Relaxed structures: P63/mmc AuSn(10-11) on I-42d CuInTe2(001)

4 cells of AuSn(10-11) on 3 of CuInTe2(001), with [1-210] along [110]; the film is strained by +1.3% and −2.1% in the plane and +0.8% along its normal. The learned potential PET-MAD placed the film on the substrate, for up to three pairs of terminations. DFT then relaxed up to 6 Å on each side of the interface, with the rest of the substrate held and the rest of the film rigid, and the same atoms of each slab alone.

The interface (32 Au, 24 Cu, 24 In, 32 Sn and 48 Te atoms), relaxed in r2SCAN+rVV10:
160
Lattice="6.2088 6.2088 0 -12.4177 6.2088 0 0 0 50.4" pbc="T T F"
Te -4.541 4.446 6.749
Te 1.667 4.446 6.749
Te -4.541 10.655 6.749
Cu -5.722 3.673 8.779
Cu 0.487 3.672 8.779
Cu -5.722 9.881 8.779
In -9.79 5.711 8.868
In -3.581 5.711 8.868
In 2.628 5.711 8.868
Te 1.563 1.746 10.185
Te -7.679 4.439 10.236
Te -1.471 4.439 10.236
Te -4.646 7.954 10.185
Te 1.563 7.954 10.185
Te -7.679 10.648 10.236
In 0.004 0.044 11.806
Cu -3.09 3.091 11.757
In -6.205 6.253 11.806
In 0.004 6.253 11.806
Cu -9.299 9.3 11.757
Cu -3.09 9.3 11.757
Te -1.765 1.552 13.332
Te -4.444 4.657 13.332
Te 1.765 4.657 13.332
Te -7.974 7.761 13.332
Te -1.765 7.761 13.332
Te -4.444 10.865 13.332
In -6.209 3.104 14.883
In 0 3.104 14.883
Cu -9.313 6.209 14.883
Cu -3.104 6.209 14.883
Cu 3.104 6.209 14.883
In -6.209 9.313 14.883
Te -7.761 4.869 16.434
Te -1.552 4.869 16.434
Te 4.657 4.869 16.434
Te -10.865 7.548 16.434
Te -4.657 7.548 16.434
Te 1.552 7.548 16.434
Cu 0 0 17.985
In -3.104 3.104 17.985
In 3.104 3.104 17.985
Cu -6.209 6.209 17.985
Cu 0 6.209 17.985
In -3.104 9.313 17.985
Te -1.34 1.552 19.535
Te -4.869 4.657 19.535
Te 1.34 4.657 19.535
Te -7.549 7.761 19.535
Te -1.34 7.761 19.535
Te -4.869 10.865 19.535
Cu -6.209 3.104 21.086
Cu 0 3.104 21.086
In -9.313 6.209 21.086
In -3.104 6.209 21.086
In 3.104 6.209 21.086
Cu -6.209 9.313 21.086
Te 1.552 1.765 22.637
Te -7.761 4.444 22.637
Te -1.552 4.444 22.637
Te -4.657 7.973 22.637
Te 1.552 7.973 22.637
Te -7.761 10.653 22.637
In 0 0 24.188
Cu -3.104 3.104 24.188
Cu 3.104 3.104 24.188
In -6.209 6.209 24.188
In 0 6.209 24.188
Cu -3.104 9.313 24.188
Te -1.765 1.552 25.739
Te -4.444 4.657 25.739
Te 1.765 4.657 25.739
Te -7.974 7.761 25.739
Te -1.765 7.761 25.739
Te -4.444 10.865 25.739
In -0.036 3.139 27.33
Cu -2.941 6.109 27.301
Cu -9.269 6.184 27.277
Cu 3.134 6.19 27.276
In -6.141 9.213 27.312
In 0.039 9.224 27.252
Te -7.883 4.635 28.773
Te 4.553 4.675 28.797
Te -10.777 7.617 28.839
Te -4.327 7.717 28.836
Te 1.703 7.683 28.847
Te -1.655 4.687 29.004
Cu -6.002 6.041 29.628
Cu -0.351 0.341 29.799
Cu -0.193 6.459 29.955
In -4.348 4.083 30.505
In 2.876 3.229 30.749
In -3.725 9.889 30.982
Te -7.397 7.481 31.213
Te 4.08 7.154 31.444
Te -1.164 8.316 31.534
Au 0.337 6.131 32.539
Au -9.149 5.919 32.629
Au -2.828 3.183 32.67
Au -5.87 9.197 32.693
Sn 2.054 4.317 33.428
Sn -7.225 4.361 33.838
Sn -0.996 1.229 34.047
Sn -4.105 7.528 33.952
Au -10.677 7.749 34.125
Au -4.45 4.728 34.16
Au -7.676 10.809 34.169
Sn -1.582 5.021 34.29
Au -1.328 7.76 34.345
Sn -4.859 11.164 34.273
Sn -7.944 8.051 34.382
Sn 1.458 8.091 34.4
Au 0.23 3.343 35.603
Au -6.092 6.408 35.65
Au 3.231 6.363 35.682
Au -2.983 9.552 35.67
Sn -4.31 4.679 37.025
Sn -10.501 7.791 37.041
Sn -1.192 7.761 37.07
Sn -7.414 10.864 37.057
Au -1.484 4.929 37.209
Au -4.624 11.202 37.161
Au -7.676 8.047 37.292
Au 1.641 8.039 37.289
Sn -1.761 2.148 37.45
Sn -8.014 5.245 37.448
Sn 1.316 5.222 37.429
Sn -4.884 8.356 37.44
Au -0.015 0.377 38.78
Au -6.224 3.482 38.78
Au 3.089 3.482 38.78
Au -3.12 6.586 38.78
Sn -1.39 4.859 40.187
Sn -7.599 7.963 40.187
Sn 1.715 7.963 40.187
Sn -4.494 11.068 40.187
Au -1.66 2.022 40.368
Au -7.869 5.126 40.368
Au 1.444 5.126 40.368
Au -4.764 8.23 40.368
Sn 1.16 2.307 40.527
Sn -5.048 5.412 40.527
Sn 4.265 5.412 40.527
Sn -1.944 8.516 40.527
Au -3.326 3.691 41.953
Au -9.534 6.795 41.953
Au -0.221 6.795 41.953
Au -6.43 9.899 41.953
Sn -1.599 1.957 43.308
Sn -7.808 5.062 43.308
Sn 1.505 5.062 43.308
Sn -4.704 8.166 43.308
Au 1.074 2.393 43.351
Au -5.135 5.498 43.351
Au 4.178 5.498 43.351
Au -2.031 8.602 43.351
Sn -2.253 5.724 43.665
Sn -8.462 8.828 43.665
Sn 0.851 8.828 43.665
Sn -5.357 11.933 43.665

The strained slab of P63/mmc AuSn(10-11) alone (32 Au and 32 Sn atoms), relaxed in r2SCAN+rVV10:
64
Lattice="6.2088 6.2088 0 -12.4177 6.2088 0 0 0 24" pbc="T T F"
Au -2.705 2.885 6.71
Au -8.913 5.99 6.71
Au 0.4 5.99 6.71
Au -5.809 9.095 6.71
Sn -0.913 1.173 7.493
Sn -7.122 4.277 7.493
Sn 2.192 4.278 7.493
Sn -4.018 7.382 7.493
Au -4.442 4.675 7.9
Au -10.65 7.78 7.9
Au -1.337 7.779 7.9
Au -7.546 10.884 7.9
Sn -1.703 5.006 8.102
Sn -7.912 8.111 8.102
Sn 1.401 8.11 8.102
Sn -4.808 11.215 8.102
Au 0.12 3.243 9.349
Au -6.089 6.347 9.349
Au 3.224 6.347 9.349
Au -2.985 9.452 9.349
Sn -4.311 4.648 10.784
Sn -10.52 7.752 10.784
Sn -1.207 7.752 10.784
Sn -7.416 10.857 10.784
Au -1.486 4.907 10.964
Au -7.694 8.012 10.964
Au 1.619 8.012 10.964
Au -4.59 11.116 10.964
Sn -1.774 2.058 11.052
Sn -7.982 5.163 11.052
Sn 1.331 5.163 11.052
Sn -4.878 8.267 11.052
Au -0.035 0.35 12.486
Au -6.244 3.455 12.486
Au 3.07 3.455 12.486
Au -3.139 6.559 12.486
Sn -1.409 4.832 13.893
Sn -7.618 7.937 13.893
Sn 1.695 7.937 13.893
Sn -4.514 11.041 13.893
Au -1.68 1.995 14.074
Au -7.888 5.099 14.074
Au 1.425 5.099 14.074
Au -4.784 8.204 14.074
Sn 1.141 2.281 14.233
Sn -5.068 5.385 14.233
Sn 4.245 5.385 14.233
Sn -1.963 8.49 14.233
Au -3.345 3.664 15.659
Au -9.554 6.769 15.659
Au -0.241 6.769 15.659
Au -6.45 9.873 15.659
Sn -1.619 1.931 17.014
Sn -7.828 5.035 17.014
Sn 1.485 5.035 17.014
Sn -4.723 8.14 17.014
Au 1.054 2.367 17.057
Au -5.154 5.471 17.057
Au 4.159 5.471 17.057
Au -2.05 8.575 17.057
Sn -2.272 5.697 17.372
Sn -8.481 8.802 17.372
Sn 0.832 8.802 17.372
Sn -5.377 11.906 17.372

The interface (32 Au, 24 Cu, 24 In, 32 Sn and 48 Te atoms), relaxed in r2SCAN+rVV10:
160
Lattice="6.2088 6.2088 0 -12.4177 6.2088 0 0 0 50.4" pbc="T T F"
Te -4.541 4.446 6.591
Te 1.667 4.446 6.591
Te -4.541 10.655 6.591
Cu -5.722 3.673 8.62
Cu 0.487 3.672 8.62
Cu -5.722 9.881 8.62
In -9.79 5.711 8.71
In -3.581 5.711 8.71
In 2.628 5.711 8.71
Te 1.563 1.746 10.026
Te -4.646 7.954 10.026
Te 1.563 7.954 10.026
Te -7.679 4.439 10.078
Te -1.471 4.439 10.078
Te -7.679 10.648 10.078
In 0.004 0.044 11.647
Cu -3.09 3.091 11.598
In -6.205 6.253 11.647
In 0.004 6.253 11.647
Cu -9.299 9.3 11.598
Cu -3.09 9.3 11.598
Te -1.765 1.552 13.174
Te -4.444 4.657 13.174
Te 1.765 4.657 13.174
Te -7.974 7.761 13.174
Te -1.765 7.761 13.174
Te -4.444 10.865 13.174
In -6.209 3.104 14.724
In 0 3.104 14.724
Cu -9.313 6.209 14.724
Cu -3.104 6.209 14.724
Cu 3.104 6.209 14.724
In -6.209 9.313 14.724
Te -7.761 4.869 16.275
Te -1.552 4.869 16.275
Te 4.657 4.869 16.275
Te -10.865 7.548 16.275
Te -4.657 7.548 16.275
Te 1.552 7.548 16.275
Cu 0 0 17.826
In -3.104 3.104 17.826
In 3.104 3.104 17.826
Cu -6.209 6.209 17.826
Cu 0 6.209 17.826
In -3.104 9.313 17.826
Te -1.34 1.552 19.377
Te -4.869 4.657 19.377
Te 1.34 4.657 19.377
Te -7.549 7.761 19.377
Te -1.34 7.761 19.377
Te -4.869 10.865 19.377
Cu -6.209 3.104 20.928
Cu 0 3.104 20.928
In -9.313 6.209 20.928
In -3.104 6.209 20.928
In 3.104 6.209 20.928
Cu -6.209 9.313 20.928
Te 1.552 1.765 22.478
Te -7.761 4.444 22.478
Te -1.552 4.444 22.478
Te -4.657 7.973 22.478
Te 1.552 7.973 22.478
Te -7.761 10.653 22.478
In 0 0 24.029
Cu -3.104 3.104 24.029
Cu 3.104 3.104 24.029
In -6.209 6.209 24.029
In 0 6.209 24.029
Cu -3.104 9.313 24.029
Te -1.765 1.552 25.58
Te -4.444 4.657 25.58
Te 1.765 4.657 25.58
Te -7.974 7.761 25.58
Te -1.765 7.761 25.58
Te -4.444 10.865 25.58
Cu -9.122 6.073 27.112
Cu -3.005 6.132 27.086
Cu 3.105 6.213 27.147
In -6.23 9.306 27.111
In -6.256 3.132 27.17
In 0.015 3.079 27.165
Te -4.283 7.888 28.503
Te -10.636 7.573 28.57
Te 4.545 4.758 28.728
Te 1.476 7.494 28.721
Te -7.846 4.697 28.848
Te -1.648 4.748 28.765
Cu -6.164 6.446 29.165
Cu -6.035 12.301 29.838
Cu -0.352 6.438 30.164
In -3.517 3.227 30.394
In 2.943 3.066 30.599
In -4.417 10.289 30.576
Te -1.143 1.689 31.115
Te -6.857 8.013 31.118
Te -2.095 7.93 31.322
Sn -0.364 6.265 32.915
Sn -4.368 4.014 32.996
Sn -10.286 6.83 33.066
Au 2.286 3.531 33.208
Au -4.007 6.774 33.297
Au -0.973 9.73 33.268
Sn -7.321 9.964 33.34
Sn -6.762 6.205 33.436
Sn 2.669 6.231 33.52
Au 5.379 6.592 33.474
Sn -0.341 3.133 33.574
Sn -3.671 9.48 33.575
Au -2.21 4.888 34.606
Au 0.933 8.116 34.652
Au -8.464 7.996 34.915
Au -5.301 11.249 34.934
Sn 2.203 3.622 36.146
Sn -3.89 6.686 36.084
Sn -0.885 9.751 36.115
Sn -0.91 0.511 36.281
Au -6.715 6.404 36.381
Au 2.46 6.455 36.389
Au -0.662 3.344 36.457
Sn -0.361 6.18 36.493
Au -3.72 9.534 36.464
Sn -3.444 3.067 36.552
Sn -6.512 9.214 36.645
Sn -9.566 6.123 36.671
Au 1.033 1.678 37.948
Au -5.175 4.782 37.948
Au 4.138 4.782 37.948
Au -2.071 7.887 37.948
Sn -0.711 3.424 39.294
Sn -6.92 6.529 39.294
Sn 2.393 6.529 39.294
Sn -3.816 9.633 39.294
Au -3.539 3.15 39.518
Au -9.748 6.254 39.518
Au -0.435 6.254 39.518
Au -6.644 9.359 39.518
Sn -3.249 5.964 39.693
Sn -9.458 9.069 39.693
Sn -0.145 9.069 39.693
Sn -6.354 12.173 39.693
Au -1.883 1.488 41.059
Au -8.092 4.593 41.059
Au 1.221 4.593 41.059
Au -4.987 7.697 41.059
Sn -3.671 3.274 42.364
Sn -9.88 6.379 42.364
Sn -0.566 6.379 42.364
Sn -6.775 9.483 42.364
Au 2.85 2.963 42.629
Au -3.358 6.068 42.629
Au 5.955 6.068 42.629
Au -0.254 9.172 42.629
Sn 0.138 2.574 42.92
Sn -6.071 5.679 42.92
Sn 3.243 5.679 42.92
Sn -2.966 8.783 42.92
Au -1.603 4.303 43.82
Au -7.812 7.408 43.82
Au 1.501 7.408 43.82
Au -4.707 10.512 43.82

The strained slab of P63/mmc AuSn(10-11) alone (32 Au and 32 Sn atoms), relaxed in r2SCAN+rVV10:
64
Lattice="6.2088 6.2088 0 -12.4177 6.2088 0 0 0 24" pbc="T T F"
Sn -4.339 3.872 6.627
Sn -10.551 6.976 6.626
Sn -1.235 6.976 6.627
Sn -7.446 10.079 6.625
Sn -0.592 3.161 7.021
Au 2.067 3.614 7.015
Sn -6.799 6.266 7.022
Sn 2.513 6.266 7.021
Au -4.14 6.718 7.016
Au 5.172 6.718 7.016
Sn -3.695 9.371 7.021
Au -1.036 9.823 7.016
Au -2.274 4.938 8.278
Au -8.484 8.041 8.277
Au 0.83 8.043 8.278
Au -5.38 11.146 8.277
Sn 2.247 3.53 9.803
Sn -3.962 6.635 9.803
Sn 5.352 6.634 9.803
Sn -0.857 9.739 9.804
Au -0.622 3.25 9.923
Au -6.832 6.355 9.924
Au 2.482 6.355 9.923
Au -3.727 9.459 9.923
Sn -3.452 2.997 10.046
Sn -9.662 6.101 10.046
Sn -0.348 6.101 10.047
Sn -6.558 9.205 10.046
Au 1.059 1.653 11.511
Au -5.15 4.757 11.511
Au 4.163 4.757 11.511
Au -2.046 7.862 11.511
Sn -0.686 3.399 12.857
Sn -6.895 6.503 12.857
Sn 2.418 6.503 12.857
Sn -3.791 9.608 12.857
Au -3.514 3.125 13.08
Au -9.723 6.229 13.08
Au -0.41 6.229 13.08
Au -6.618 9.334 13.08
Sn -3.224 5.939 13.256
Sn -9.433 9.044 13.256
Sn -0.12 9.044 13.256
Sn -6.329 12.148 13.256
Au -1.858 1.463 14.621
Au -8.067 4.568 14.621
Au 1.246 4.568 14.621
Au -4.962 7.672 14.621
Sn -3.646 3.249 15.927
Sn -9.854 6.354 15.927
Sn -0.541 6.354 15.927
Sn -6.75 9.458 15.927
Au 2.876 2.938 16.192
Au -3.333 6.043 16.192
Au 5.98 6.043 16.192
Au -0.229 9.147 16.192
Sn 0.163 2.549 16.483
Sn -6.045 5.654 16.483
Sn 3.268 5.654 16.483
Sn -2.941 8.758 16.483
Au -1.578 4.278 17.383
Au -7.787 7.382 17.383
Au 1.527 7.382 17.383
Au -4.682 10.487 17.383
